Relaxed crystal structures

Ba3SiTeSe4 (I4/mcm), relaxed in r2SCAN:
{"group": "I4/mcm", "cell": {"a": 9.059, "c": 14.158}, "sites": [["Ba", "4a", 0, 0, 0.25], ["Ba", "8h", 0.658, 0.158, 0], ["Si", "4b", 0, 0.5, 0.25], ["Te", "4c", 0, 0, 0], ["Se", "16l", 0.1402, 0.6402, 0.1525]]}

Li4Mg2SiTe2 (P-3m1), relaxed in r2SCAN:
{"group": "P-3m1", "cell": {"a": 4.526, "c": 11.312}, "sites": [["Si", "1a", 0, 0, 0], ["Te", "2d", "1/3", "2/3", 0.3338], ["Mg", "2d", "1/3", "2/3", 0.0739], ["Li", "2c", 0, 0, 0.2375], ["Li", "2d", "1/3", "2/3", 0.5848]]}

Ba4SiTe2 (I-42d), relaxed in r2SCAN:
{"group": "I-42d", "cell": {"a": 10.295, "c": 10.565}, "sites": [["Si", "4a", 0, 0, 0], ["Te", "8d", 0.3835, 0.25, 0.125], ["Ba", "16e", 0.0661, 0.3117, 0.9556]]}

Ba2Si2Te (I-42d), relaxed in r2SCAN:
{"group": "I-42d", "cell": {"a": 11.535, "c": 12.005}, "sites": [["Si", "16e", 0.0368, 0.9056, 0.0728], ["Te", "8d", 0.5117, 0.25, 0.125], ["Ba", "16e", -0.0067, 0.3125, 0.9118]]}

Li2Sr2Mg2SiTe3 (P-3m1), relaxed in r2SCAN:
{"group": "P-3m1", "cell": {"a": 4.593, "c": 15.435}, "sites": [["Si", "1a", 0, 0, 0], ["Te", "2d", "1/3", "2/3", 0.2425], ["Te", "1b", 0, 0, 0.5], ["Mg", "2d", "1/3", "2/3", 0.053], ["Li", "2c", 0, 0, 0.1743], ["Sr", "2d", "1/3", "2/3", 0.6287]]}

Li2Sr2Mg2SiTeSe2 (P-3m1), relaxed in r2SCAN:
{"group": "P-3m1", "cell": {"a": 4.474, "c": 14.778}, "sites": [["Si", "1a", 0, 0, 0], ["Se", "2d", "1/3", "2/3", 0.242], ["Te", "1b", 0, 0, 0.5], ["Mg", "2d", "1/3", "2/3", 0.0583], ["Li", "2c", 0, 0, 0.1798], ["Sr", "2d", "1/3", "2/3", 0.6374]]}

Li2BaMg2SiTe2 (R-3m), relaxed in r2SCAN:
{"group": "R-3m", "cell": {"a": 4.608, "c": 35.557}, "sites": [["Si", "3a", 0, 0, 0], ["Ba", "3b", 0, 0, 0.5], ["Te", "6c", 0, 0, 0.2283], ["Mg", "6c", 0, 0, 0.3105], ["Li", "6c", 0, 0, 0.0759]]}

Li2Sr2Mg2SiTe3 (P-3m1), relaxed in r2SCAN:
{"group": "P-3m1", "cell": {"a": 4.603, "c": 30.739}, "sites": [["Si", "2d", "1/3", "2/3", 0.0596], ["Mg", "2d", "1/3", "2/3", 0.9709], ["Mg", "2c", 0, 0, 0.0849], ["Te", "2c", 0, 0, 0.1805], ["Li", "2d", "1/3", "2/3", 0.1466], ["Sr", "2d", "1/3", "2/3", 0.755], ["Te", "2d", "1/3", "2/3", 0.3095], ["Sr", "2c", 0, 0, 0.3741], ["Te", "2d", "1/3", "2/3", 0.561], ["Li", "2d", "1/3", "2/3", 0.4693]]}

Li2Sr2Mg2SiTe3 (Pm), relaxed in r2SCAN:
{"group": "Pm", "cell": {"a": 8.072, "b": 4.599, "c": 7.738, "beta": 90.54}, "sites": [["Sr", "1a", 0.01, 0, 0.005], ["Sr", "1b", 0.4946, 0.5, 0.0115], ["Si", "1a", 0.3325, 0, 0.2418], ["Te", "1b", 0.836, 0.5, 0.2508], ["Te", "1a", 0.6665, 0, 0.7353], ["Te", "1b", 0.1681, 0.5, 0.7253], ["Mg", "1a", 0.3441, 0, 0.5774], ["Mg", "1b", 0.1904, 0.5, 0.3336], ["Li", "1b", 0.8259, 0.5, 0.6102], ["Li", "1a", 0.6519, 0, 0.3533]]}

Li6SrMg4Si2Te2Se2 (R-3m), relaxed in r2SCAN:
{"group": "R-3m", "cell": {"a": 4.472, "c": 66.062}, "sites": [["Sr", "3b", 0, 0, 0.5], ["Si", "6c", 0, 0, 0.3613], ["Mg", "6c", 0, 0, 0.3197], ["Mg", "6c", 0, 0, 0.0406], ["Li", "6c", 0, 0, 0.4015], ["Se", "6c", 0, 0, 0.0816], ["Li", "6c", 0, 0, 0.1209], ["Te", "6c", 0, 0, 0.1976], ["Li", "6c", 0, 0, 0.2403]]}
